Relaxed structures: P63/mmc PtSn(10-11) on R-3m Bi(0001)

4 cells of PtSn(10-11) on 6 of Bi(0001), with [01-1-1] along [1-210]; the film is strained by +0.6% and −2.0% in the plane and +0.9% along its normal. The learned potential PET-MAD placed the film on the substrate, for up to three pairs of terminations. DFT then relaxed up to 6 Å on each side of the interface, with the rest of the substrate held and the rest of the film rigid, and the same atoms of each slab alone.

The interface (36 Bi, 32 Pt and 32 Sn atoms), relaxed in r2SCAN+rVV10:
100
Lattice="-9.0474 0 0 2.2618 -11.7529 0 0 0 35.84" pbc="T T F"
Bi -6.791 -9.137 6.709
Bi -2.268 -9.137 6.709
Bi -4.53 -5.219 6.709
Bi -0.006 -5.219 6.709
Bi -6.792 -1.302 6.709
Bi -2.268 -1.302 6.709
Bi -2.269 -11.746 8.31
Bi 2.254 -11.746 8.31
Bi -4.531 -7.828 8.31
Bi -0.007 -7.828 8.31
Bi -6.793 -3.911 8.31
Bi -2.269 -3.911 8.31
Bi -4.527 -10.448 10.856
Bi -0.003 -10.448 10.856
Bi -6.789 -6.53 10.856
Bi -2.265 -6.53 10.856
Bi -4.527 -2.613 10.856
Bi -0.003 -2.613 10.856
Bi -2.297 -1.304 12.433
Bi -6.792 -9.13 12.502
Bi -2.286 -9.143 12.487
Bi -4.527 -5.22 12.499
Bi -0.009 -5.248 12.492
Bi -6.767 -1.292 12.475
Bi -0.408 -2.567 14.697
Bi -0.743 -10.801 15.043
Bi -6.082 -11.49 15.057
Bi -0.047 -7.821 15.15
Bi -5.399 -7.436 16.62
Bi 0.562 -4.744 16.851
Bi -4.717 -4.021 16.854
Bi -3.007 -10.678 16.971
Bi -2.158 -6.558 17.014
Bi -2.303 -1.976 17.011
Bi -6.953 -1.588 17.13
Bi 1.457 -9.721 17.177
Pt -0.67 -11.378 18.368
Pt -3.59 -8.484 18.482
Pt -6.401 -5.623 18.475
Pt -0.137 -2.68 18.585
Sn -5.298 -10.055 19.743
Sn 0.893 -7.124 19.695
Sn -1.929 -4.191 19.734
Pt -4.585 -3.874 19.712
Sn -4.664 -1.18 19.706
Pt 1.014 -9.807 19.945
Pt -1.787 -6.863 19.868
Pt -7.412 -0.997 19.879
Sn -1.71 -9.57 20.148
Sn -4.55 -6.613 20.195
Sn -7.305 -3.741 20.236
Sn -1.128 -0.751 20.191
Pt -3.537 -11.22 21.492
Pt -6.39 -8.275 21.491
Pt -0.161 -5.347 21.488
Pt -2.988 -2.403 21.474
Sn -2.023 -6.94 22.628
Sn -4.833 -3.995 22.584
Sn -7.675 -1.064 22.619
Sn 0.808 -9.876 22.661
Pt -1.887 -9.628 22.935
Pt -4.722 -6.686 22.942
Pt -1.323 -0.816 22.946
Pt -7.528 -3.767 22.957
Sn -4.604 -9.407 23.193
Sn -7.436 -6.47 23.201
Sn -1.209 -3.528 23.199
Sn -4.033 -0.596 23.198
Pt -6.458 -10.989 24.43
Pt -0.238 -8.05 24.43
Pt -3.065 -5.112 24.43
Pt -5.893 -2.174 24.43
Sn -2.053 -9.653 25.683
Sn -4.881 -6.715 25.683
Sn -7.708 -3.777 25.683
Sn -1.488 -0.839 25.683
Pt -4.78 -9.418 25.909
Pt -7.607 -6.48 25.909
Pt -1.387 -3.542 25.909
Pt -4.215 -0.603 25.909
Sn 1.524 -9.198 26.186
Sn -1.304 -6.26 26.186
Sn -4.131 -3.321 26.186
Sn -6.958 -0.383 26.186
Pt -0.316 -10.833 27.492
Pt -3.144 -7.895 27.492
Pt -5.971 -4.957 27.492
Pt 0.249 -2.019 27.492
Sn -4.951 -9.472 28.703
Sn -7.779 -6.533 28.703
Sn -1.558 -3.595 28.703
Sn -4.386 -0.657 28.703
Pt 1.48 -9.15 28.821
Pt -1.347 -6.212 28.821
Pt -4.174 -3.274 28.821
Pt -7.002 -0.335 28.821
Sn -1.247 -8.917 29.198
Sn -4.074 -5.979 29.198
Sn -6.902 -3.041 29.198
Sn -0.681 -0.102 29.198

The strained slab of P63/mmc PtSn(10-11) alone (32 Pt and 32 Sn atoms), relaxed in r2SCAN+rVV10:
64
Lattice="-9.0474 0 0 2.2618 -11.7529 0 0 0 24" pbc="T T F"
Pt -0.787 -11.529 6.767
Pt -3.615 -8.591 6.767
Pt -6.442 -5.653 6.767
Pt -0.222 -2.715 6.767
Sn -5.417 -10.18 7.619
Sn 0.803 -7.241 7.618
Sn -2.024 -4.303 7.62
Sn -4.852 -1.365 7.618
Pt 0.975 -9.889 8.042
Pt -1.852 -6.951 8.042
Pt -4.679 -4.012 8.042
Pt -7.507 -1.074 8.042
Sn -1.75 -9.644 8.239
Sn -4.577 -6.706 8.238
Sn -7.404 -3.768 8.238
Sn -1.185 -0.829 8.239
Pt -3.554 -11.281 9.508
Pt -6.381 -8.343 9.508
Pt -0.161 -5.405 9.508
Pt -2.989 -2.466 9.508
Sn 0.836 -9.914 10.728
Sn -1.991 -6.975 10.728
Sn -4.818 -4.037 10.728
Sn -7.646 -1.099 10.728
Pt -1.881 -9.673 10.967
Pt -4.708 -6.735 10.967
Pt -7.535 -3.796 10.967
Pt -1.315 -0.858 10.967
Sn -4.603 -9.459 11.219
Sn -7.43 -6.521 11.219
Sn -1.21 -3.582 11.219
Sn -4.037 -0.644 11.22
Pt -6.436 -11.056 12.48
Pt -0.216 -8.118 12.48
Pt -3.043 -5.18 12.48
Pt -5.871 -2.242 12.48
Sn -2.031 -9.721 13.733
Sn -4.859 -6.783 13.733
Sn -7.686 -3.844 13.733
Sn -1.466 -0.906 13.733
Pt -4.758 -9.486 13.959
Pt -7.585 -6.547 13.959
Pt -1.365 -3.609 13.959
Pt -4.192 -0.671 13.959
Sn 1.546 -9.265 14.236
Sn -1.281 -6.327 14.236
Sn -4.109 -3.389 14.236
Sn -6.936 -0.451 14.236
Pt -0.294 -10.901 15.542
Pt -3.122 -7.963 15.542
Pt -5.949 -5.024 15.542
Pt 0.271 -2.086 15.542
Sn -4.929 -9.539 16.753
Sn -7.756 -6.601 16.753
Sn -1.536 -3.663 16.753
Sn -4.364 -0.725 16.753
Pt 1.502 -9.218 16.871
Pt -1.325 -6.279 16.871
Pt -4.152 -3.341 16.871
Pt -6.979 -0.403 16.871
Sn -1.225 -8.985 17.247
Sn -4.052 -6.046 17.247
Sn -6.88 -3.108 17.247
Sn -0.659 -0.17 17.247

The interface (36 Bi, 32 Pt and 32 Sn atoms), relaxed in r2SCAN+rVV10:
100
Lattice="-9.0474 0 0 2.2618 -11.7529 0 0 0 35.84" pbc="T T F"
Bi -6.791 -9.137 6.578
Bi -2.268 -9.137 6.578
Bi -4.53 -5.219 6.578
Bi -0.006 -5.219 6.578
Bi -6.792 -1.302 6.578
Bi -2.268 -1.302 6.578
Bi -2.269 -11.746 8.179
Bi 2.254 -11.746 8.179
Bi -4.531 -7.828 8.179
Bi -0.007 -7.828 8.179
Bi -6.793 -3.911 8.179
Bi -2.269 -3.911 8.179
Bi -4.527 -10.448 10.725
Bi -0.003 -10.448 10.725
Bi -6.789 -6.53 10.725
Bi -2.265 -6.53 10.725
Bi -4.527 -2.613 10.725
Bi -0.003 -2.613 10.725
Bi -6.781 -9.127 12.334
Bi -0.007 -5.202 12.32
Bi -6.783 -1.288 12.348
Bi -2.269 -9.11 12.375
Bi -4.532 -5.233 12.364
Bi -2.267 -1.266 12.377
Bi -0.035 -7.816 14.567
Bi -6.67 -11.656 14.697
Bi -2.345 -3.999 14.663
Bi -6.866 -3.947 14.668
Bi -4.627 -7.988 14.751
Bi -4.513 -0.017 14.892
Bi -2.301 -6.593 16.223
Bi -0.106 -2.566 16.238
Bi 0.091 -10.313 16.297
Bi -6.843 -6.519 16.323
Bi -4.586 -2.732 16.341
Bi -4.497 -10.55 16.693
Sn -2.265 -9.165 18.759
Sn -4.93 -6.071 18.774
Sn -1.636 -0.39 18.808
Sn -7.732 -3.095 18.878
Pt 0.49 -9.292 19.037
Pt -2.172 -6.407 19.013
Pt -4.985 -3.381 19.026
Pt -7.898 -0.375 19.099
Sn 0.458 -6.652 19.244
Sn -2.33 -3.751 19.336
Sn -5.965 -9.484 19.36
Sn -5.272 -0.749 19.372
Pt -1.162 -10.937 20.511
Pt -4.037 -7.955 20.457
Pt -6.802 -5.039 20.476
Pt -0.535 -2.104 20.583
Sn 0.65 -9.298 21.745
Sn -2.158 -6.362 21.72
Sn -4.963 -3.41 21.746
Sn -7.789 -0.451 21.788
Pt -5.632 -9.49 22.089
Pt 0.601 -6.58 22.053
Pt -2.232 -3.638 22.079
Pt -5.069 -0.684 22.104
Sn -2.896 -9.705 22.267
Sn -5.721 -6.779 22.293
Sn 0.515 -3.889 22.319
Sn -2.33 -0.921 22.3
Pt -1.074 -8.117 23.542
Pt -3.891 -5.194 23.546
Pt 1.756 -11.06 23.558
Pt -6.713 -2.264 23.561
Sn -5.458 -9.459 24.805
Sn 0.762 -6.521 24.805
Sn -2.065 -3.582 24.805
Sn -4.892 -0.644 24.805
Pt -2.735 -9.7 25.047
Pt -5.562 -6.762 25.047
Pt 0.658 -3.824 25.047
Pt -2.17 -0.885 25.047
Sn -0.01 -9.936 25.312
Sn -2.838 -6.998 25.312
Sn -5.665 -4.059 25.312
Sn -8.492 -1.121 25.312
Pt -4.415 -11.265 26.546
Pt -7.242 -8.327 26.546
Pt -1.022 -5.389 26.546
Pt -3.849 -2.451 26.546
Sn -2.596 -9.648 27.791
Sn -5.423 -6.71 27.791
Sn -8.25 -3.771 27.791
Sn -2.03 -0.833 27.791
Pt 0.12 -9.891 28.005
Pt -2.707 -6.953 28.005
Pt -5.534 -4.014 28.005
Pt -8.361 -1.076 28.005
Sn -6.27 -10.182 28.431
Sn -0.05 -7.244 28.431
Sn -2.877 -4.306 28.431
Sn -5.705 -1.367 28.431
Pt -1.631 -11.539 29.289
Pt -4.458 -8.601 29.289
Pt -7.285 -5.663 29.289
Pt -1.065 -2.724 29.289

The strained slab of P63/mmc PtSn(10-11) alone (32 Pt and 32 Sn atoms), relaxed in r2SCAN+rVV10:
64
Lattice="-9.0474 0 0 2.2618 -11.7529 0 0 0 24" pbc="T T F"
Sn -2.151 -9.016 6.702
Sn -4.979 -6.077 6.7
Sn -7.807 -3.14 6.701
Sn -1.586 -0.2 6.702
Pt 0.579 -9.227 7.139
Pt -2.248 -6.289 7.14
Pt -5.076 -3.349 7.141
Pt -7.904 -0.412 7.14
Sn -5.844 -9.536 7.236
Sn 0.377 -6.598 7.235
Sn -2.451 -3.661 7.235
Sn -5.279 -0.72 7.235
Pt -1.197 -10.895 8.456
Pt -4.025 -7.957 8.456
Pt -6.851 -5.019 8.457
Pt -0.632 -2.08 8.456
Sn 0.628 -9.287 9.767
Sn -2.199 -6.349 9.767
Sn -5.026 -3.41 9.768
Sn -7.854 -0.472 9.767
Pt -5.667 -9.502 10.02
Pt 0.553 -6.563 10.019
Pt -2.274 -3.625 10.019
Pt -5.102 -0.686 10.019
Sn -2.939 -9.725 10.251
Sn -5.766 -6.787 10.251
Sn 0.454 -3.849 10.251
Sn -2.373 -0.91 10.251
Pt 1.714 -11.058 11.529
Pt -1.114 -8.119 11.529
Pt -3.941 -5.181 11.529
Pt -6.768 -2.243 11.529
Sn -5.515 -9.45 12.766
Sn 0.705 -6.511 12.766
Sn -2.122 -3.573 12.766
Sn -4.95 -0.635 12.766
Pt -2.793 -9.691 13.008
Pt -5.62 -6.753 13.008
Pt 0.6 -3.814 13.008
Pt -2.227 -0.876 13.008
Sn -0.068 -9.927 13.274
Sn -2.895 -6.988 13.274
Sn -5.723 -4.05 13.274
Sn -8.55 -1.112 13.274
Pt -4.472 -11.256 14.508
Pt -7.299 -8.318 14.508
Pt -1.079 -5.38 14.508
Pt -3.907 -2.442 14.508
Sn -2.653 -9.639 15.752
Sn -5.481 -6.7 15.752
Sn -8.308 -3.762 15.752
Sn -2.088 -0.824 15.752
Pt 0.063 -9.882 15.967
Pt -2.764 -6.944 15.967
Pt -5.592 -4.005 15.967
Pt -8.419 -1.067 15.967
Sn -6.328 -10.173 16.393
Sn -0.108 -7.235 16.393
Sn -2.935 -4.296 16.393
Sn -5.762 -1.358 16.393
Pt -1.688 -11.53 17.251
Pt -4.516 -8.592 17.251
Pt -7.343 -5.654 17.251
Pt -1.123 -2.715 17.251
